Relaxed structures from a DFT study of W(CO)5 adsorbed on W(110)

They can include metastable forms and reference structures, such as a clean host or a free molecule. Learned potentials proposed many of the starting structures, and made any amorphous part.

A slab (C5O5W101), relaxed in rev-vdW-DF2 with the first 50 atoms held:
111
Lattice="13.7347 0 0 -4.5782 12.9492 0 0 0 25" pbc="T T F"
W 0 0 6
W 2.747 0 6
W 5.494 0 6
W 8.241 0 6
W 10.988 0 6
W -0.916 2.59 6
W 1.831 2.59 6
W 4.578 2.59 6
W 7.325 2.59 6
W 10.072 2.59 6
W -1.831 5.18 6
W 0.916 5.18 6
W 3.663 5.18 6
W 6.41 5.18 6
W 9.156 5.18 6
W -2.747 7.769 6
W 0 7.769 6
W 2.747 7.769 6
W 5.494 7.769 6
W 8.241 7.769 6
W -3.663 10.359 6
W -0.916 10.359 6
W 1.831 10.359 6
W 4.578 10.359 6
W 7.325 10.359 6
W 0.916 1.295 8.243
W 3.663 1.295 8.243
W 6.41 1.295 8.243
W 9.157 1.295 8.243
W 11.903 1.295 8.243
W 0 3.885 8.243
W 2.747 3.885 8.243
W 5.494 3.885 8.243
W 8.241 3.885 8.243
W 10.988 3.885 8.243
W -0.916 6.475 8.243
W 1.831 6.475 8.243
W 4.578 6.475 8.243
W 7.325 6.475 8.243
W 10.072 6.475 8.243
W -1.831 9.064 8.243
W 0.916 9.064 8.243
W 3.663 9.064 8.243
W 6.409 9.064 8.243
W 9.157 9.064 8.243
W -2.747 11.654 8.243
W 0 11.654 8.243
W 2.747 11.654 8.243
W 5.494 11.654 8.243
W 8.241 11.654 8.243
W 2.73 0.007 10.501
W 5.494 0.001 10.485
W 8.24 0.001 10.49
W 1.825 2.587 10.496
W 4.569 2.601 10.5
W 7.326 2.594 10.484
W 10.057 2.585 10.464
W 12.804 2.562 10.474
W -1.832 5.185 10.492
W 0.93 5.184 10.461
W 3.671 5.2 10.479
W 6.396 5.192 10.505
W 9.167 5.168 10.502
W -2.744 7.765 10.492
W -0.002 7.772 10.485
W 2.775 7.779 10.476
W 5.509 7.771 10.49
W 8.247 7.764 10.494
W -3.658 10.356 10.49
W -0.917 10.362 10.482
W 1.83 10.364 10.479
W 4.583 10.363 10.494
W 7.328 10.351 10.494
W 6.408 12.94 10.492
W 9.154 12.931 10.469
W 3.73 1.262 12.643
W 9.164 1.315 12.64
W 11.908 1.268 12.616
W -0.038 3.905 12.597
W 5.51 3.858 12.649
W 1.811 6.51 12.63
W 0.916 9.091 12.632
W 3.664 9.081 12.622
W 8.252 11.639 12.646
W 6.426 1.291 12.655
W 2.773 3.832 12.744
W 8.255 3.894 12.659
W -0.902 6.515 12.713
W 7.333 6.473 12.656
W 10.084 6.489 12.673
W -1.823 9.068 12.654
W 6.411 9.055 12.656
W 9.163 9.056 12.655
W -2.745 11.644 12.651
W 0 11.655 12.657
W 2.752 11.661 12.655
W 5.499 11.652 12.652
W 0.915 1.302 12.801
W 11.017 3.908 12.791
W 4.566 6.45 12.815
C 1.357 3.017 14.147
C 12.211 4.24 14.395
C 2.883 5.827 14.463
O 1.1 1.835 14.746
W 1.013 5.087 14.825
O 4.028 6.233 14.867
O -1.012 4.36 15.52
C 0.345 6.842 15.672
O 0.021 7.811 16.211
C 1.928 4.514 16.565
O 2.523 4.207 17.497

A slab (C5O5W101), relaxed in rev-vdW-DF2 with the first 50 atoms held:
111
Lattice="13.7347 0 0 -4.5782 12.9492 0 0 0 25" pbc="T T F"
W 0 0 6
W 2.747 0 6
W 5.494 0 6
W 8.241 0 6
W 10.988 0 6
W -0.916 2.59 6
W 1.831 2.59 6
W 4.578 2.59 6
W 7.325 2.59 6
W 10.072 2.59 6
W -1.831 5.18 6
W 0.916 5.18 6
W 3.663 5.18 6
W 6.41 5.18 6
W 9.156 5.18 6
W -2.747 7.769 6
W 0 7.769 6
W 2.747 7.769 6
W 5.494 7.769 6
W 8.241 7.769 6
W -3.663 10.359 6
W -0.916 10.359 6
W 1.831 10.359 6
W 4.578 10.359 6
W 7.325 10.359 6
W 0.916 1.295 8.243
W 3.663 1.295 8.243
W 6.41 1.295 8.243
W 9.157 1.295 8.243
W 11.903 1.295 8.243
W 0 3.885 8.243
W 2.747 3.885 8.243
W 5.494 3.885 8.243
W 8.241 3.885 8.243
W 10.988 3.885 8.243
W -0.916 6.475 8.243
W 1.831 6.475 8.243
W 4.578 6.475 8.243
W 7.325 6.475 8.243
W 10.072 6.475 8.243
W -1.831 9.064 8.243
W 0.916 9.064 8.243
W 3.663 9.064 8.243
W 6.409 9.064 8.243
W 9.157 9.064 8.243
W -2.747 11.654 8.243
W 0 11.654 8.243
W 2.747 11.654 8.243
W 5.494 11.654 8.243
W 8.241 11.654 8.243
W 0.041 0.04 10.457
W 2.763 0.04 10.463
W -0.895 2.599 10.498
W 1.837 2.619 10.481
W 4.585 2.592 10.489
W 7.334 2.577 10.493
W 10.08 2.585 10.482
W 0.901 5.193 10.494
W 3.65 5.175 10.491
W 6.397 5.155 10.478
W 9.146 5.163 10.474
W 11.886 5.198 10.505
W 5.466 7.736 10.456
W 8.207 7.737 10.456
W -0.027 7.776 10.509
W 2.73 7.766 10.483
W 10.961 7.776 10.52
W 7.316 10.341 10.492
W -0.911 10.374 10.474
W 1.839 10.359 10.48
W 4.595 10.352 10.511
W 10.057 10.362 10.517
W 0.937 12.948 10.479
W 3.688 12.938 10.498
W 6.43 12.936 10.513
W 3.696 1.313 12.614
W 11.865 1.349 12.643
W 8.248 3.872 12.645
W 10.976 3.885 12.646
W 7.291 6.429 12.611
W 4.555 6.458 12.642
W 3.606 9.032 12.635
W -2.612 11.686 12.639
W 0.061 11.669 12.63
W 6.435 1.29 12.658
W 9.167 1.266 12.665
W -0.02 3.928 12.661
W 2.733 3.893 12.651
W 5.489 3.876 12.656
W 10.044 6.442 12.72
W -0.9 6.486 12.709
W 1.806 6.481 12.657
W 8.996 8.937 12.719
W 6.328 8.959 12.693
W 0.918 9.084 12.651
W -1.824 9.152 12.716
W 2.791 11.641 12.662
W 8.334 11.812 12.683
W 0.927 1.318 12.815
W 5.506 11.639 12.757
C 7.774 10.23 13.946
C 10.466 8.433 14.169
C -3.909 12.533 14.239
O -2.403 7.336 14.272
O 6.424 10.266 14.332
W 9.864 10.44 14.74
O 0.803 0.788 14.79
C -2.176 10.49 15.886
C 8.859 11.018 16.415
O -1.252 10.52 16.574
O 8.286 11.355 17.355

A slab (C5O5W101), relaxed in rev-vdW-DF2 with the first 50 atoms held:
111
Lattice="13.7347 0 0 -4.5782 12.9492 0 0 0 25" pbc="T T F"
W 0 0 6
W 2.747 0 6
W 5.494 0 6
W 8.241 0 6
W 10.988 0 6
W -0.916 2.59 6
W 1.831 2.59 6
W 4.578 2.59 6
W 7.325 2.59 6
W 10.072 2.59 6
W -1.831 5.18 6
W 0.916 5.18 6
W 3.663 5.18 6
W 6.41 5.18 6
W 9.156 5.18 6
W -2.747 7.769 6
W 0 7.769 6
W 2.747 7.769 6
W 5.494 7.769 6
W 8.241 7.769 6
W -3.663 10.359 6
W -0.916 10.359 6
W 1.831 10.359 6
W 4.578 10.359 6
W 7.325 10.359 6
W 0.916 1.295 8.243
W 3.663 1.295 8.243
W 6.41 1.295 8.243
W 9.157 1.295 8.243
W 11.903 1.295 8.243
W 0 3.885 8.243
W 2.747 3.885 8.243
W 5.494 3.885 8.243
W 8.241 3.885 8.243
W 10.988 3.885 8.243
W -0.916 6.475 8.243
W 1.831 6.475 8.243
W 4.578 6.475 8.243
W 7.325 6.475 8.243
W 10.072 6.475 8.243
W -1.831 9.064 8.243
W 0.916 9.064 8.243
W 3.663 9.064 8.243
W 6.409 9.064 8.243
W 9.157 9.064 8.243
W -2.747 11.654 8.243
W 0 11.654 8.243
W 2.747 11.654 8.243
W 5.494 11.654 8.243
W 8.241 11.654 8.243
W 0 0.017 10.501
W 11.016 0.042 10.456
W -0.895 2.604 10.483
W 1.842 2.582 10.495
W 4.588 2.576 10.493
W 7.326 2.587 10.487
W 10.095 2.61 10.478
W -1.833 5.186 10.492
W 0.917 5.17 10.493
W 3.668 5.168 10.488
W 6.409 5.182 10.485
W 9.149 5.189 10.482
W 2.729 7.741 10.456
W -0.013 7.757 10.485
W 5.482 7.78 10.515
W 8.223 7.785 10.5
W 10.976 7.774 10.493
W 1.805 10.334 10.467
W 4.574 10.347 10.482
W -0.933 10.351 10.468
W 7.311 10.367 10.508
W 10.067 10.364 10.485
W -1.813 12.933 10.502
W 0.928 12.945 10.5
W 3.685 12.943 10.481
W 9.13 1.361 12.64
W 8.24 3.916 12.644
W 10.989 3.911 12.625
W 4.573 6.412 12.637
W -0.923 6.472 12.649
W 1.835 6.46 12.639
W 0.91 9.029 12.619
W -1.837 9.083 12.643
W 2.735 11.583 12.647
W 8.29 11.635 12.642
W 0.936 1.3 12.654
W 3.686 1.3 12.672
W 6.44 1.304 12.71
W 0.003 3.885 12.654
W 2.75 3.868 12.659
W 5.509 3.86 12.653
W 7.295 6.501 12.66
W 10.059 6.488 12.655
W 3.605 9.033 12.681
W 9.131 9.065 12.66
W -2.716 11.666 12.659
W 5.591 11.741 12.672
W 11.91 1.304 12.794
W 6.395 9.056 12.767
W 0.047 11.673 12.806
C 4.29 10.718 13.992
C 10.324 0.52 14.381
O 4.796 9.45 14.355
C 1.241 12.028 14.404
O 11.44 1.011 14.82
W 3.889 12.733 14.817
O 1.789 12.171 15.51
C 8.028 1.574 15.742
O 7.856 2.559 16.315
C 4.822 12.023 16.489
O 5.43 11.619 17.377

A slab (C5O5W101), relaxed in rev-vdW-DF2 with the first 50 atoms held:
111
Lattice="13.7347 0 0 -4.5782 12.9492 0 0 0 25" pbc="T T F"
W 0 0 6
W 2.747 0 6
W 5.494 0 6
W 8.241 0 6
W 10.988 0 6
W -0.916 2.59 6
W 1.831 2.59 6
W 4.578 2.59 6
W 7.325 2.59 6
W 10.072 2.59 6
W -1.831 5.18 6
W 0.916 5.18 6
W 3.663 5.18 6
W 6.41 5.18 6
W 9.156 5.18 6
W -2.747 7.769 6
W 0 7.769 6
W 2.747 7.769 6
W 5.494 7.769 6
W 8.241 7.769 6
W -3.663 10.359 6
W -0.916 10.359 6
W 1.831 10.359 6
W 4.578 10.359 6
W 7.325 10.359 6
W 0.916 1.295 8.243
W 3.663 1.295 8.243
W 6.41 1.295 8.243
W 9.157 1.295 8.243
W 11.903 1.295 8.243
W 0 3.885 8.243
W 2.747 3.885 8.243
W 5.494 3.885 8.243
W 8.241 3.885 8.243
W 10.988 3.885 8.243
W -0.916 6.475 8.243
W 1.831 6.475 8.243
W 4.578 6.475 8.243
W 7.325 6.475 8.243
W 10.072 6.475 8.243
W -1.831 9.064 8.243
W 0.916 9.064 8.243
W 3.663 9.064 8.243
W 6.409 9.064 8.243
W 9.157 9.064 8.243
W -2.747 11.654 8.243
W 0 11.654 8.243
W 2.747 11.654 8.243
W 5.494 11.654 8.243
W 8.241 11.654 8.243
W 0.015 0.006 10.511
W 2.765 0.036 10.469
W 5.508 0.007 10.486
W 1.817 2.61 10.492
W 4.569 2.589 10.492
W 7.317 2.566 10.478
W 10.068 2.57 10.481
W 12.804 2.606 10.508
W 6.376 5.144 10.454
W 9.125 5.138 10.452
W 0.884 5.195 10.511
W 3.642 5.178 10.486
W 11.874 5.188 10.524
W 8.221 7.733 10.462
W -0.003 7.794 10.484
W 2.749 7.774 10.48
W 5.5 7.76 10.504
W 10.983 7.771 10.528
W 4.608 10.349 10.501
W -3.621 10.401 10.451
W -0.89 10.396 10.456
W 1.854 10.365 10.485
W 7.337 10.357 10.512
W 3.679 12.937 10.496
W 6.433 12.931 10.501
W 3.647 1.303 12.647
W 9.179 1.281 12.646
W 0.905 1.371 12.649
W 8.205 3.842 12.61
W 5.472 3.868 12.642
W 4.516 6.446 12.636
W 0.965 9.086 12.636
W 9.169 9.098 12.565
W 0.024 11.681 12.621
W 6.413 1.285 12.654
W 11.922 1.273 12.654
W 10.965 3.845 12.728
W 0.006 3.918 12.707
W 2.725 3.899 12.66
W 9.907 6.327 12.723
W 7.244 6.387 12.679
W 1.826 6.501 12.654
W -0.921 6.598 12.722
W 3.69 9.055 12.659
W -1.72 9.178 12.703
W 5.545 11.617 12.669
W -2.704 11.687 12.71
W 2.78 11.652 12.661
W 6.398 9.034 12.76
W 8.263 11.689 12.759
C 8.653 7.603 13.975
C -3.238 9.964 14.071
C 11.372 5.868 14.168
O -1.484 4.786 14.282
O 7.318 7.653 14.371
O -3.783 11.196 14.437
W 10.71 7.884 14.728
C -1.358 7.839 15.926
C 9.672 8.519 16.352
O -0.455 7.794 16.64
O 9.075 8.885 17.267

A slab (C5O5W101), relaxed in rev-vdW-DF2 with the first 50 atoms held:
111
Lattice="13.7347 0 0 -4.5782 12.9492 0 0 0 25" pbc="T T F"
W 0 0 6
W 2.747 0 6
W 5.494 0 6
W 8.241 0 6
W 10.988 0 6
W -0.916 2.59 6
W 1.831 2.59 6
W 4.578 2.59 6
W 7.325 2.59 6
W 10.072 2.59 6
W -1.831 5.18 6
W 0.916 5.18 6
W 3.663 5.18 6
W 6.41 5.18 6
W 9.156 5.18 6
W -2.747 7.769 6
W 0 7.769 6
W 2.747 7.769 6
W 5.494 7.769 6
W 8.241 7.769 6
W -3.663 10.359 6
W -0.916 10.359 6
W 1.831 10.359 6
W 4.578 10.359 6
W 7.325 10.359 6
W 0.916 1.295 8.243
W 3.663 1.295 8.243
W 6.41 1.295 8.243
W 9.157 1.295 8.243
W 11.903 1.295 8.243
W 0 3.885 8.243
W 2.747 3.885 8.243
W 5.494 3.885 8.243
W 8.241 3.885 8.243
W 10.988 3.885 8.243
W -0.916 6.475 8.243
W 1.831 6.475 8.243
W 4.578 6.475 8.243
W 7.325 6.475 8.243
W 10.072 6.475 8.243
W -1.831 9.064 8.243
W 0.916 9.064 8.243
W 3.663 9.064 8.243
W 6.409 9.064 8.243
W 9.157 9.064 8.243
W -2.747 11.654 8.243
W 0 11.654 8.243
W 2.747 11.654 8.243
W 5.494 11.654 8.243
W 8.241 11.654 8.243
W 0.009 0 10.497
W 2.751 0.007 10.471
W 5.517 0.032 10.478
W 8.264 0.014 10.464
W -0.912 2.59 10.493
W 1.844 2.588 10.5
W 4.584 2.616 10.465
W 7.33 2.596 10.494
W 10.077 2.587 10.493
W 0.897 5.188 10.505
W 3.656 5.182 10.486
W 6.406 5.183 10.494
W 9.149 5.17 10.495
W 11.9 5.166 10.469
W 10.964 7.736 10.474
W -0.008 7.763 10.502
W 2.744 7.779 10.498
W 5.493 7.773 10.493
W 8.229 7.761 10.468
W 7.339 10.344 10.505
W 10.068 10.35 10.501
W -0.919 10.354 10.457
W 1.837 10.365 10.47
W 4.572 10.371 10.5
W 6.413 12.944 10.486
W 6.411 1.296 12.626
W 9.15 1.268 12.645
W 5.47 3.869 12.646
W 8.238 3.88 12.647
W 10.993 3.89 12.649
W 7.328 6.481 12.649
W 10.067 6.467 12.613
W -1.859 9.027 12.599
W 0.018 11.679 12.587
W 0.891 1.3 12.673
W 11.902 1.3 12.655
W -0.002 3.882 12.654
W 2.733 3.867 12.658
W 1.892 6.457 12.653
W 4.583 6.474 12.656
W 0.921 9.032 12.719
W 3.675 9.043 12.673
W 6.407 9.061 12.653
W -2.781 11.649 12.719
W 5.482 11.636 12.658
W 8.203 11.706 12.652
W 3.632 1.243 12.776
W -0.904 6.489 12.841
W 9.166 9.08 12.839
W 2.709 11.609 12.776
C -0.436 8.316 14.246
C -3.005 10.129 14.246
C -1.099 12.907 14.349
C 1.559 11.048 14.356
W -0.956 10.31 14.714
O -0.601 7.077 14.758
O 9.617 9.56 14.758
O 1.106 10.78 15.483
O -1.206 12.404 15.483
C -1.518 9.473 16.532
O -1.903 8.896 17.442
